Relaxed structures from a DFT study of P on N's site in ScAl7N8 (Cm)

They can include metastable forms and reference structures, such as a clean host or a free molecule. Learned potentials proposed many of the starting structures, and made any amorphous part.

A periodic cell (Al28N31PSc4), relaxed in HSE06:
64
Lattice="-5.0116 6.3218 5.4805 5.0116 6.3218 -5.4805 -5.0257 6.3218 -5.484" pbc="T T T"
Al 0.048 11.03 -8.168
N -0.62 9.458 -7.391
Al -2.508 9.444 -7.286
Al -2.443 12.642 -7.328
N -0.534 12.642 -7.319
P 1.959 6.321 -5.47
Sc 0.023 9.431 -5.469
Al -4.977 9.514 -5.468
N -3.059 9.477 -5.479
N 2.091 9.553 -5.473
Sc -4.99 12.642 -5.492
N -2.933 12.643 -5.501
Al -4.977 15.771 -5.468
N -3.059 15.807 -5.48
Al -0.357 6.32 -5.448
Al -2.454 11.047 -4.602
Al -2.454 14.237 -4.602
N -0.713 7.845 -4.455
Al -2.579 7.905 -4.511
N -5.51 8.049 -4.456
N -5.6 10.997 -4.508
N -0.574 11.125 -4.536
N -5.6 14.287 -4.508
N -5.51 17.235 -4.455
Al 2.672 8.151 -4.394
N -3.075 11.019 -2.81
Al 0.053 11.056 -2.775
N -3.075 14.264 -2.81
N -3.083 4.725 -2.681
N 1.94 4.701 -2.669
Al 0.014 4.753 -2.738
Al -4.964 7.932 -2.688
N -3.084 7.916 -2.681
Al 0.014 7.887 -2.737
N 1.939 7.938 -2.67
Al -4.997 11.059 -2.745
Al -4.997 14.225 -2.745
Al -2.403 12.642 -2.131
N -0.541 12.642 -2.02
N -0.607 6.32 -1.928
N -5.632 9.505 -1.91
Al -7.542 12.642 -1.855
N -5.64 12.642 -1.862
N -0.52 3.146 -1.826
Al -2.426 3.151 -1.824
Al -2.497 6.321 -1.832
Al -7.52 9.518 -1.807
Al -2.426 9.489 -1.823
N -0.52 9.494 -1.826
Al -4.992 6.32 0.012
N -3.043 6.32 0.008
N -2.92 9.409 0.008
Sc -4.989 9.531 0.012
N -8.032 12.642 -0.006
Sc -0.143 12.642 -0.004
Al -2.453 4.776 0.934
N -5.585 7.837 0.944
Al -2.452 7.863 0.933
Al -7.591 11.057 0.97
N -5.725 11.117 1.025
Al -2.34 10.812 1.086
N -3.07 4.741 2.735
Al -4.959 7.906 2.705
N -3.07 7.9 2.735

A periodic cell (Al28N31PSc4, charge -1, net moment 1 μB), relaxed in HSE06:
64
Lattice="-5.0116 6.3218 5.4805 5.0116 6.3218 -5.4805 -5.0257 6.3218 -5.484" pbc="T T T"
Al 0.059 11.02 -8.158
N -0.621 9.448 -7.385
Al -2.434 12.642 -7.35
Al -2.506 9.445 -7.304
N -0.528 12.642 -7.321
Al -0.352 6.32 -5.453
Sc 0.043 9.381 -5.474
Al -4.973 9.51 -5.467
N -3.058 9.477 -5.497
N 2.113 9.554 -5.483
Sc -4.967 12.642 -5.494
N -2.907 12.642 -5.516
Al -4.973 15.774 -5.467
N -3.058 15.807 -5.497
Al -2.435 11.035 -4.623
N -0.556 11.106 -4.57
Al -2.435 14.249 -4.623
Al -2.618 7.885 -4.525
N -5.588 11.008 -4.511
N -5.588 14.276 -4.511
N -0.752 7.833 -4.443
N -5.485 8.082 -4.42
Al 2.701 8.145 -4.424
N -5.485 17.202 -4.42
N -3.069 11.019 -2.838
Al 0.063 11.047 -2.803
N -3.069 14.265 -2.837
N -3.075 4.722 -2.67
N 1.941 4.706 -2.692
Al 0.012 4.756 -2.747
Al -4.952 7.942 -2.677
N -3.075 7.918 -2.67
Al 0.012 7.884 -2.747
N 1.941 7.934 -2.692
Al -4.99 11.063 -2.74
Al -4.99 14.221 -2.74
Al -2.387 12.642 -2.159
N -0.534 12.642 -2.109
N -0.598 6.32 -1.923
N -5.633 9.514 -1.904
N -5.657 12.642 -1.871
Al -2.415 3.136 -1.829
N -0.509 3.147 -1.837
Al -2.489 6.32 -1.833
Al -7.517 9.517 -1.823
Al -2.415 9.504 -1.829
N -0.509 9.493 -1.837
Al -7.564 12.642 -1.846
Sc -0.31 12.642 -0.054
Al -4.984 6.32 0.004
N -3.036 6.32 0.005
N -2.899 9.408 -0.003
Sc -4.969 9.581 0.007
N -8.066 12.642 -0.023
P -3.062 12.642 -0.026
Al -2.439 4.774 0.922
N -5.568 7.856 0.911
Al -2.439 7.866 0.922
Al -7.63 11.077 0.956
N -5.763 11.129 1.037
Al -2.31 10.817 1.056
N -3.064 4.737 2.716
Al -4.949 7.915 2.678
N -3.064 7.903 2.716

A periodic cell (Al28N31PSc4, charge +1, net moment 1 μB), relaxed in HSE06:
64
Lattice="-5.0116 6.3218 5.4805 5.0116 6.3218 -5.4805 -5.0257 6.3218 -5.484" pbc="T T T"
Al 0.04 11.037 -8.17
N -0.622 9.462 -7.398
Al -2.509 9.44 -7.286
Al -2.436 12.642 -7.32
N -0.527 12.641 -7.31
Al -0.651 6.319 -5.468
P 1.926 6.316 -5.464
Al -4.986 9.508 -5.473
N -3.059 9.471 -5.476
Sc 0.032 9.452 -5.478
N 2.094 9.551 -5.474
Sc -4.999 12.642 -5.489
N -2.939 12.641 -5.501
Al -4.986 15.775 -5.473
N -3.059 15.812 -5.476
Al -2.455 11.051 -4.606
Al -2.455 14.231 -4.607
N -0.667 7.85 -4.457
N -5.517 8.006 -4.478
Al -2.546 7.954 -4.479
N -5.601 10.986 -4.506
N -0.576 11.132 -4.525
N -5.601 14.298 -4.506
N -5.517 17.277 -4.478
Al 2.665 8.167 -4.379
Al -4.987 11.043 -2.752
N -3.073 11.012 -2.815
Al 0.033 11.053 -2.764
Al -4.987 14.24 -2.753
N -3.073 14.271 -2.815
N -3.082 4.722 -2.683
N 1.949 4.701 -2.661
Al 0.034 4.755 -2.726
Al -4.971 7.924 -2.689
N -3.083 7.917 -2.683
Al 0.034 7.884 -2.726
N 1.949 7.938 -2.661
Al -2.436 12.642 -2.16
N -0.574 12.641 -1.958
N -0.604 6.32 -1.931
N -5.634 9.499 -1.917
Al -7.524 12.641 -1.918
N -5.614 12.642 -1.878
Al -2.422 3.148 -1.821
N -0.518 3.152 -1.827
Al -2.493 6.319 -1.83
Al -7.52 9.521 -1.806
Al -2.422 9.49 -1.822
N -0.518 9.487 -1.827
Al -4.986 6.32 0.018
N -3.039 6.32 0.007
N -2.918 9.411 0.006
Sc -4.98 9.509 0.003
Sc -10.014 12.641 -0.006
N -7.861 12.641 -0.006
Al -2.452 4.776 0.928
Al -2.452 7.864 0.928
N -5.588 7.829 0.955
Al -7.558 11.007 1.001
N -5.678 11.11 1.024
Al -2.347 10.796 1.101
N -3.082 4.745 2.734
Al -4.978 7.908 2.716
N -3.082 7.894 2.734

A periodic cell (Al28N31PSc4, charge -2, net moment 2 μB), relaxed in HSE06:
64
Lattice="-5.0116 6.3218 5.4805 5.0116 6.3218 -5.4805 -5.0257 6.3218 -5.484" pbc="T T T"
Al 0.055 11.017 -8.151
N -0.643 9.46 -7.386
Al -2.423 12.642 -7.371
Al -2.515 9.451 -7.297
N -0.517 12.642 -7.313
N -3.098 6.32 -5.477
Al -0.33 6.32 -5.471
Sc 4.615 6.32 -5.476
Sc 0.054 9.345 -5.482
Al -4.971 9.534 -5.46
N -3.059 9.488 -5.492
N 2.131 9.548 -5.459
Sc -4.955 12.642 -5.478
N -2.893 12.642 -5.526
Al -4.971 15.75 -5.46
N -3.059 15.795 -5.492
Al -2.416 11.041 -4.619
N -0.542 11.098 -4.57
Al -2.415 14.243 -4.619
Al -2.641 7.882 -4.514
N -5.581 11.021 -4.486
N -5.581 14.263 -4.487
N -0.78 7.827 -4.437
N -5.46 8.114 -4.419
Al 2.721 8.122 -4.402
N -5.46 17.17 -4.419
Al 0.004 4.77 -2.755
Al 0.004 7.871 -2.755
N -3.056 11.02 -2.835
Al 0.051 11.047 -2.797
N -3.056 14.264 -2.835
N 1.929 4.706 -2.685
Al -4.957 7.945 -2.671
N 1.929 7.935 -2.685
Al -4.986 11.072 -2.694
Al -4.986 14.212 -2.694
N -3.08 4.717 -2.646
N -3.08 7.923 -2.646
Al -2.384 12.642 -2.142
N -0.53 12.642 -2.099
N -0.607 6.32 -1.904
N -5.654 9.502 -1.906
N -5.72 12.642 -1.881
Al -2.415 3.127 -1.808
N -0.51 3.16 -1.832
Al -2.493 6.32 -1.814
Al -7.527 9.511 -1.816
Al -2.415 9.513 -1.808
N -0.51 9.48 -1.832
Al -7.607 12.642 -1.823
Al -4.979 6.32 0.018
N -3.032 6.32 0.025
N -2.88 9.414 0.022
Sc -4.958 9.617 -0.002
P -3.082 12.642 -0.017
Al -2.435 4.771 0.946
N -5.553 7.865 0.911
Al -2.435 7.87 0.946
Al -7.652 11.08 0.967
N -5.791 11.135 1.044
Al -2.291 10.84 1.078
N -3.081 4.731 2.732
Al -4.96 7.916 2.683
N -3.081 7.91 2.732

A periodic cell (Al28N31PSc4, charge -4, net moment 2 μB), relaxed in HSE06:
64
Lattice="-5.0116 6.3218 5.4805 5.0116 6.3218 -5.4805 -5.0257 6.3218 -5.484" pbc="T T T"
Al 0.033 11.031 -8.147
N -0.678 9.493 -7.402
Al -2.527 9.465 -7.293
Al -2.412 12.661 -7.335
N -0.511 12.66 -7.301
Al -0.341 6.371 -5.496
Sc 0.068 9.281 -5.51
N -3.08 9.494 -5.487
Sc -4.96 12.629 -5.486
N -2.906 12.646 -5.507
Al -5.007 15.752 -5.454
N -3.097 15.795 -5.497
Al -4.992 9.52 -5.438
N 2.142 9.543 -5.434
Al -2.407 11.04 -4.625
N -0.536 11.095 -4.593
Al -2.42 14.254 -4.628
Al -2.683 7.878 -4.519
N -5.574 11.019 -4.467
N -5.549 14.247 -4.457
N -0.831 7.845 -4.413
N -5.446 8.106 -4.372
Al 2.725 8.084 -4.431
N -5.463 17.193 -4.415
Al 0.05 4.689 -2.854
Al 0.011 7.852 -2.765
N -3.041 11.017 -2.841
Al 0.055 11.051 -2.821
N -3.039 14.255 -2.845
N 1.944 7.931 -2.685
Al -4.98 11.063 -2.666
N -3.106 4.705 -2.634
N 1.993 4.752 -2.63
N -3.078 7.905 -2.644
Al -4.952 7.967 -2.63
Al -4.966 14.219 -2.615
N -0.497 12.674 -2.16
Al -2.352 12.649 -2.138
N -0.582 6.286 -1.924
N -5.641 9.512 -1.867
N -0.492 9.481 -1.852
N -5.752 12.621 -1.901
Al -2.424 3.104 -1.783
N -0.533 3.159 -1.781
Al -2.468 6.298 -1.826
Al -7.506 9.512 -1.807
Al -2.391 9.497 -1.83
Al -7.631 12.642 -1.825
Sc -0.46 12.66 -0.055
Al -4.968 6.323 0.016
N -3.01 6.304 0.028
N -2.781 9.363 -0.024
P -3.098 12.567 -0.011
N -8.175 12.666 -0.024
Sc -4.884 9.697 0.109
N -5.571 7.86 0.862
Al -7.72 11.102 0.947
Al -2.425 4.755 0.961
Al -2.402 7.856 0.952
N -5.901 11.229 1.01
Al -2.312 10.79 1.094
Al -4.941 8.004 2.623
N -3.082 4.723 2.732
N -3.061 7.91 2.729

A periodic cell (Al28N31PSc4, charge -3, net moment 1 μB), relaxed in HSE06:
64
Lattice="-5.0116 6.3218 5.4805 5.0116 6.3218 -5.4805 -5.0257 6.3218 -5.484" pbc="T T T"
Al 0.051 11.033 -8.155
N -0.694 9.519 -7.415
Al -2.442 12.646 -7.369
Al -2.538 9.465 -7.312
N -0.534 12.646 -7.327
Al -2.538 15.826 -7.312
Sc 0.088 9.271 -5.534
N -3.075 9.484 -5.503
N 2.174 9.576 -5.462
N -2.893 12.646 -5.54
N -3.075 15.807 -5.503
Al -4.983 9.525 -5.449
Sc -4.952 12.646 -5.439
Al -4.984 15.767 -5.449
Al -2.395 11.035 -4.652
Al -2.395 14.257 -4.652
N -0.527 11.088 -4.611
Al -2.642 7.878 -4.528
N -5.559 11.014 -4.457
N -5.559 14.278 -4.458
N -0.79 7.807 -4.426
N -5.459 8.08 -4.419
Al 2.724 8.142 -4.429
N -5.459 17.212 -4.42
N -3.024 11.028 -2.877
N -3.024 14.264 -2.877
Al -0.015 4.775 -2.752
Al -0.016 7.873 -2.751
Al 0.048 11.037 -2.838
N 1.91 4.724 -2.708
Al -4.96 7.937 -2.674
N 1.91 7.924 -2.708
N -3.081 4.724 -2.649
N -3.082 7.924 -2.65
Al -4.961 11.043 -2.62
Al -4.961 14.248 -2.62
Al -2.365 12.646 -2.186
N -0.512 12.646 -2.149
N -0.602 6.324 -1.877
N -5.705 9.451 -1.934
N -5.73 12.645 -1.911
Al -2.423 3.116 -1.813
N -0.511 3.157 -1.836
Al -2.488 6.324 -1.812
Al -2.423 9.531 -1.813
N -0.511 9.491 -1.836
Al -7.602 12.646 -1.841
Sc -4.923 9.7 -0.054
Sc -0.363 12.646 -0.087
Al -4.976 6.324 0.003
N -3.019 6.324 0.026
N -2.837 9.394 0.018
N -8.111 12.646 -0.024
Al -5.31 12.646 -0.035
P -3.039 12.645 -0.028
N -5.539 7.882 0.87
Al -2.412 4.78 0.954
Al -2.411 7.868 0.954
Al -7.654 11.092 0.953
Al -2.287 10.827 1.052
N -5.803 11.163 1.054
Al -4.963 7.933 2.643
N -3.09 4.732 2.72
N -3.09 7.916 2.72

A periodic cell (Al28N31PSc4, charge +2, net moment 2 μB), relaxed in HSE06:
64
Lattice="-5.0116 6.3218 5.4805 5.0116 6.3218 -5.4805 -5.0257 6.3218 -5.484" pbc="T T T"
Al 0.052 11.047 -8.159
N -0.632 9.47 -7.407
Al -2.516 9.438 -7.278
Al -2.434 12.642 -7.297
N -0.528 12.642 -7.304
Al -0.72 6.32 -5.482
Sc 0.016 9.449 -5.483
Al -4.985 9.505 -5.482
N -3.061 9.469 -5.472
N 2.091 9.48 -5.474
Sc -5.011 12.642 -5.482
N -2.947 12.642 -5.489
Al -4.985 15.779 -5.481
N -3.061 15.815 -5.472
Al -2.46 11.05 -4.609
Al -2.46 14.234 -4.609
N -0.658 7.844 -4.461
N -5.51 7.989 -4.479
Al -2.546 7.962 -4.471
N -5.616 10.97 -4.513
N -0.58 11.131 -4.526
N -5.616 14.314 -4.513
N -5.511 17.295 -4.479
Al 2.709 8.182 -4.313
Al -4.997 11.04 -2.759
N -3.079 11.015 -2.814
Al 0.031 11.048 -2.768
Al -4.997 14.245 -2.759
N -3.079 14.269 -2.814
N -3.075 4.72 -2.675
N 1.947 4.713 -2.654
Al 0.03 4.76 -2.723
Al -4.96 7.915 -2.679
N -3.075 7.921 -2.675
Al 0.03 7.88 -2.723
N 1.947 7.927 -2.654
Al -2.426 12.642 -2.196
N -0.578 12.642 -1.96
N -0.603 6.32 -1.926
N -5.643 9.492 -1.927
Al -7.53 12.642 -1.943
N -5.623 12.642 -1.89
Al -2.417 3.138 -1.831
N -0.519 3.153 -1.83
Al -2.487 6.32 -1.828
Al -7.527 9.525 -1.798
Al -2.417 9.502 -1.831
N -0.518 9.487 -1.83
Al -4.992 6.32 0.021
N -3.041 6.32 0.007
Sc -4.995 9.514 -0.003
N -2.92 9.482 0.006
Sc -9.984 12.642 -0.022
N -7.839 12.642 -0.011
P -3.161 12.642 -0.03
Al -2.46 4.763 0.926
Al -2.46 7.877 0.926
N -5.592 7.831 0.955
Al -7.558 11 1.009
N -5.67 11.119 1.019
Al -2.302 10.78 1.167
N -3.086 4.738 2.725
Al -4.98 7.914 2.712
N -3.086 7.902 2.725

A periodic cell (Al28N31PSc4, charge +6), relaxed in DD-RSH-CAM:
64
Lattice="-5.0116 6.3218 5.4805 5.0116 6.3218 -5.4805 -5.0257 6.3218 -5.484" pbc="T T T"
Al 0.044 10.997 -8.195
N -0.622 9.434 -7.452
Al -2.485 9.436 -7.397
Al -2.419 12.581 -7.345
N -0.527 12.579 -7.302
Al -2.677 15.864 -7.218
Al -4.794 9.538 -5.663
N -2.782 6.339 -5.462
N -2.886 9.513 -5.527
Sc -0.194 9.474 -5.516
N -2.997 12.634 -5.54
Al -5.03 15.741 -5.443
N -3.108 15.777 -5.446
N 2.086 9.201 -5.285
P 1.653 7.631 -4.625
Al -2.432 11.108 -4.598
Al -2.494 14.19 -4.591
N -0.023 7.649 -4.539
N -5.058 8.033 -4.48
Al -3.054 7.96 -4.498
N -5.757 10.76 -4.51
N -0.561 11.149 -4.503
N -5.64 14.249 -4.526
N -5.579 17.287 -4.506
Al -6.47 9.059 -3.89
N 2.043 7.903 -2.955
Al 0.021 4.731 -2.787
N -3.105 11.014 -2.782
Al -5.011 14.201 -2.768
N -3.103 14.208 -2.752
N 1.93 4.726 -2.747
Al -0.068 7.847 -2.654
N -2.956 7.883 -2.65
Al -5.002 11.038 -2.74
Al 0.001 11.056 -2.749
N -3.082 4.649 -2.635
Al -4.816 7.767 -2.575
Al -2.437 12.623 -2.17
N -5.775 9.38 -2.098
Al -7.519 12.657 -1.953
N -0.519 3.135 -1.856
N -0.583 6.27 -1.92
N -5.612 12.592 -1.875
N -0.638 12.627 -1.935
Al -2.414 3.06 -1.81
Al -2.456 6.248 -1.828
Al -2.393 9.487 -1.822
N -0.486 9.463 -1.836
Sc -5.065 9.475 -0.071
Sc -0.046 6.236 0.028
Al -5.016 6.323 0.019
N -3.068 6.314 -0.022
N -2.979 9.486 -0.037
Al -5.796 12.573 -0.01
Sc 0.033 12.586 -0.041
Al -2.644 4.823 0.934
N -5.627 7.824 0.935
Al -2.49 7.887 0.901
Al -7.551 10.948 1.05
N -5.689 11.063 0.978
Al -2.364 10.793 1.076
N -3.117 4.733 2.744
Al -4.998 7.884 2.683
N -3.109 7.883 2.705

A periodic cell (Al28N31PSc4, charge +5, net moment 1 μB), relaxed in DD-RSH-CAM:
64
Lattice="-5.0116 6.3218 5.4805 5.0116 6.3218 -5.4805 -5.0257 6.3218 -5.484" pbc="T T T"
Al 0.046 11.01 -8.177
N -0.636 9.439 -7.439
Al -2.511 9.451 -7.363
N -0.517 12.578 -7.281
Al -2.418 12.651 -7.311
Al -2.642 15.864 -7.159
Al -4.866 9.523 -5.619
N -2.79 6.354 -5.462
N -2.927 9.514 -5.499
Sc -0.206 9.454 -5.498
N -3.008 12.622 -5.499
Al -5.022 15.732 -5.461
N 2.081 9.202 -5.418
N -3.11 15.807 -5.399
P 1.675 7.529 -5.181
N 0.096 7.58 -4.625
Al -2.445 11.114 -4.56
Al -2.494 14.193 -4.594
N -5.111 8.003 -4.463
Al -3.095 7.961 -4.484
N -5.787 10.739 -4.501
N -0.563 11.139 -4.497
N -5.641 14.248 -4.529
N -5.569 17.276 -4.497
Al 0.038 4.758 -2.789
Al -5.019 11.006 -2.754
N -3.112 11.032 -2.754
Al -5.012 14.209 -2.775
N -3.102 14.248 -2.793
N 1.944 4.749 -2.733
Al 0.179 7.847 -2.693
N 2.077 7.978 -2.666
Al -0.011 11.056 -2.736
N -3.078 4.695 -2.641
N -2.986 7.895 -2.645
Al -4.833 7.786 -2.548
N -5.742 9.394 -2.064
Al -2.507 12.666 -2.085
Al -7.528 12.66 -1.966
Al -2.406 3.105 -1.864
N -0.51 3.153 -1.863
N -0.553 6.313 -1.946
N -0.483 9.446 -1.859
N -5.631 12.587 -1.905
N -0.669 12.638 -1.927
Al -2.427 6.287 -1.836
Al -2.377 9.483 -1.828
Sc -5.043 9.48 -0.062
Sc -0.053 6.226 0.02
Al -5.005 6.312 0.027
N -3.049 6.303 -0.016
N -2.959 9.479 -0.027
Al -5.81 12.56 -0.037
Sc 0.026 12.571 -0.044
Al -2.618 4.806 0.945
N -5.618 7.82 0.932
Al -2.486 7.878 0.906
N -5.691 11.067 0.978
Al -2.335 10.747 1.117
Al -7.552 10.967 1.058
Al -1.629 2.55 1.636
Al -5.013 7.885 2.688
N -3.117 7.896 2.71
N -3.126 4.736 2.754

A periodic cell (Al28N31PSc4, charge +4), relaxed in DD-RSH-CAM:
64
Lattice="-5.0116 6.3218 5.4805 5.0116 6.3218 -5.4805 -5.0257 6.3218 -5.484" pbc="T T T"
Al 0.047 11.027 -8.167
N -0.637 9.453 -7.419
Al -2.518 9.451 -7.327
Al -2.412 12.635 -7.265
N -0.508 12.604 -7.281
Al -4.929 9.556 -5.567
N -2.809 6.365 -5.464
N 2.108 9.179 -5.479
Sc -0.096 9.437 -5.495
N -2.979 9.512 -5.485
N -2.976 12.618 -5.475
Al -5.005 15.749 -5.476
P 1.668 7.374 -5.36
N -3.096 15.827 -5.419
N 0.127 7.545 -4.637
Al -2.472 14.212 -4.614
Al -3.114 7.969 -4.48
N -5.696 10.88 -4.53
Al -2.449 11.094 -4.549
N -0.567 11.113 -4.506
N -5.644 14.287 -4.525
N -5.555 17.284 -4.49
N -5.146 8.002 -4.444
Al 3.131 8.394 -3.973
Al 0.033 4.768 -2.776
Al -5.026 11.007 -2.771
Al -5.013 14.228 -2.778
N -3.101 14.28 -2.849
N 1.946 4.749 -2.713
Al 0.186 7.839 -2.703
N -3.112 11.039 -2.747
Al -0.011 11.06 -2.746
N -3.082 4.713 -2.647
N -2.998 7.909 -2.64
Al -4.849 7.856 -2.526
N 2.049 7.961 -2.528
Al -2.557 12.694 -2.079
N -0.569 6.321 -1.953
N -5.698 9.435 -1.993
Al -7.536 12.665 -1.978
Al -2.406 3.115 -1.889
N -0.514 3.161 -1.855
N -0.492 9.451 -1.869
N -5.651 12.603 -1.916
N -0.69 12.645 -1.932
Al -2.437 6.297 -1.825
Al -2.381 9.502 -1.826
Al -7.58 9.561 -1.702
Sc 0.013 12.575 -0.053
Al -4.988 6.298 0.039
N -3.038 6.281 0.005
Sc -0.016 6.286 0.006
Sc -5.022 9.5 -0.026
N -2.943 9.493 -0.013
Al -5.827 12.569 -0.047
N -5.597 7.817 0.936
Al -2.483 7.878 0.912
Al -2.515 4.77 0.965
N -5.703 11.085 0.99
Al -2.321 10.757 1.138
Al -7.562 10.978 1.053
N -3.126 4.745 2.749
Al -5.019 7.892 2.7
N -3.121 7.908 2.715

A periodic cell (Al28N31PSc4, charge +3, net moment 1 μB), relaxed in DD-RSH-CAM:
64
Lattice="-5.0116 6.3218 5.4805 5.0116 6.3218 -5.4805 -5.0257 6.3218 -5.484" pbc="T T T"
Al 0.031 11.036 -8.152
N -0.621 9.463 -7.367
Al -2.507 9.46 -7.297
Al -2.398 12.645 -7.27
N -0.512 12.625 -7.278
N -2.836 6.373 -5.459
Sc 0.087 9.4 -5.469
N -3.037 9.514 -5.489
N -2.954 12.637 -5.476
Sc -5.018 12.66 -5.491
Al -5.013 15.761 -5.483
N 2.16 9.537 -5.441
N -3.105 15.811 -5.443
P 1.654 6.65 -5.264
N 0.236 7.419 -4.678
Al -2.438 11.07 -4.58
Al -2.474 14.221 -4.581
N -5.251 8.03 -4.468
Al -3.164 7.986 -4.486
N -5.611 10.995 -4.504
N -0.558 11.082 -4.53
N -5.623 14.312 -4.499
N -5.567 17.289 -4.484
Al 2.903 8.278 -4.271
Al 0.012 4.766 -2.761
Al -4.998 11.044 -2.751
N -3.081 11.022 -2.781
Al 0.018 11.044 -2.771
N -3.1 14.267 -2.762
N -3.102 4.725 -2.65
N 1.938 4.745 -2.689
Al 0.223 7.829 -2.718
N -3.066 7.922 -2.66
Al -5.017 14.24 -2.747
Al -4.959 7.916 -2.565
N 2.098 7.963 -2.603
Al -2.512 12.64 -2.106
N -0.583 6.343 -1.973
Al -7.552 12.676 -1.986
N -0.49 9.429 -1.898
N -5.639 9.512 -1.904
N -5.671 12.629 -1.907
N -0.659 12.625 -1.939
Al -2.419 3.158 -1.806
N -0.524 3.17 -1.843
Al -2.472 6.327 -1.832
Al -2.396 9.487 -1.841
Al -7.518 9.564 -1.746
Al 0.046 3.283 -0.053
Al -5.87 12.534 -0.054
Al -4.977 6.299 0.044
N -3.028 6.343 0.007
Sc -4.987 9.499 0.02
N -2.91 9.479 -0.014
Sc -0.003 12.583 -0.044
Al -2.457 4.808 0.939
Al -2.464 7.898 0.92
N -5.608 7.808 0.963
N -5.749 11.066 1.012
Al -2.361 10.806 1.113
Al -7.597 10.959 1.058
N -3.105 4.76 2.747
Al -5.017 7.905 2.718
N -3.118 7.93 2.723

A periodic cell (Al28N31PSc4, charge +2), relaxed in DD-RSH-CAM:
64
Lattice="-5.0116 6.3218 5.4805 5.0116 6.3218 -5.4805 -5.0257 6.3218 -5.484" pbc="T T T"
Al 0.02 11.044 -8.059
N -0.629 9.444 -7.382
Al -2.51 9.412 -7.251
Al -2.409 12.659 -7.283
N -0.521 12.668 -7.289
Al -0.828 6.422 -5.519
Sc 4.956 6.379 -5.525
N -3.119 9.476 -5.468
Sc 0.033 9.458 -5.465
N 2.106 9.503 -5.49
N -2.952 12.649 -5.484
N -3.046 15.78 -5.48
P 1.717 6.122 -5.308
Al -2.476 11.059 -4.596
Al -2.441 14.215 -4.576
N -0.758 7.909 -4.461
N -5.589 8.009 -4.491
N -5.625 10.986 -4.506
N -0.595 11.153 -4.533
N -5.605 14.281 -4.507
N -5.272 17.25 -4.471
Al -2.602 8.003 -4.44
Al 2.581 8.09 -4.381
Al 0.222 4.838 -2.759
Al 0.009 7.887 -2.759
N -3.103 11.001 -2.805
Al -5.016 11.051 -2.755
Al -0.008 11.068 -2.77
Al -4.994 14.235 -2.751
N -3.079 14.25 -2.779
N -3.088 4.723 -2.664
Al -5 7.941 -2.689
N -3.119 7.915 -2.664
N 2.103 4.694 -2.625
N 1.928 7.934 -2.646
Al -2.532 12.605 -2.064
N -0.597 6.307 -1.977
Al -7.56 12.62 -1.974
N -0.65 12.667 -1.961
N -0.498 3.226 -1.916
N -5.636 9.513 -1.892
N -5.678 12.659 -1.906
Al -2.407 3.155 -1.841
Al -2.486 6.317 -1.839
Al -7.522 9.515 -1.813
Al -2.432 9.485 -1.821
N -0.536 9.484 -1.846
Al 0.031 9.363 -0.051
Al -0.01 3.205 -0.007
Al -4.982 6.348 0.034
N -3.033 6.3 0.004
Sc 0.012 6.304 -0.02
N -2.849 9.401 0.025
Sc -4.914 9.58 0.001
N -7.864 12.599 0.018
N -4.76 11.529 0.794
Al -2.467 4.743 0.919
Al -2.455 7.835 0.934
N -5.573 7.888 0.938
Al -8.192 10.992 0.989
Al -2.168 10.738 1.134
N -3.121 4.725 2.724
Al -5.001 7.924 2.697
N -3.109 7.887 2.737

A periodic cell (Al28N31PSc4), relaxed in DD-RSH-CAM:
64
Lattice="-5.0116 6.3218 5.4805 5.0116 6.3218 -5.4805 -5.0257 6.3218 -5.484" pbc="T T T"
Al 0.048 11.028 -8.171
N -0.621 9.458 -7.392
Al -2.509 9.443 -7.286
Al -2.44 12.642 -7.327
N -0.533 12.642 -7.319
P 1.96 6.321 -5.47
Sc 0.022 9.434 -5.469
Al -4.976 9.514 -5.466
N -3.059 9.478 -5.479
N 2.092 9.555 -5.472
Sc -4.99 12.642 -5.493
N -2.933 12.643 -5.501
Al -4.976 15.771 -5.466
N -3.058 15.806 -5.48
Al -0.365 6.32 -5.446
Al -2.453 11.048 -4.602
Al -2.452 14.237 -4.602
N -0.713 7.845 -4.456
Al -2.576 7.906 -4.51
N -5.512 8.05 -4.456
N -5.602 10.997 -4.509
N -0.576 11.127 -4.534
N -5.601 14.288 -4.508
N -5.512 17.233 -4.455
Al 2.674 8.159 -4.391
N -3.076 11.019 -2.811
Al 0.053 11.058 -2.775
N -3.075 14.264 -2.811
N -3.084 4.725 -2.682
N 1.939 4.7 -2.669
Al 0.013 4.754 -2.738
Al -4.964 7.934 -2.69
N -3.085 7.916 -2.683
Al 0.012 7.886 -2.738
N 1.938 7.94 -2.669
Al -4.999 11.057 -2.747
Al -4.998 14.227 -2.747
Al -2.402 12.642 -2.138
N -0.543 12.642 -2.02
N -0.609 6.32 -1.929
N -5.633 9.504 -1.911
Al -7.54 12.643 -1.855
N -5.64 12.642 -1.862
N -0.52 3.145 -1.826
Al -2.425 3.152 -1.825
Al -2.499 6.321 -1.833
Al -7.52 9.519 -1.807
Al -2.425 9.488 -1.823
N -0.52 9.495 -1.826
Al -4.993 6.319 0.014
N -3.042 6.32 0.009
N -2.92 9.407 0.009
Sc -4.989 9.528 0.012
N -8.027 12.642 -0.005
Sc -0.138 12.642 -0.003
Al -2.452 4.777 0.935
N -5.586 7.835 0.946
Al -2.451 7.862 0.934
Al -7.587 11.056 0.971
N -5.725 11.117 1.025
Al -2.338 10.804 1.089
N -3.071 4.741 2.736
Al -4.959 7.904 2.705
N -3.071 7.9 2.735
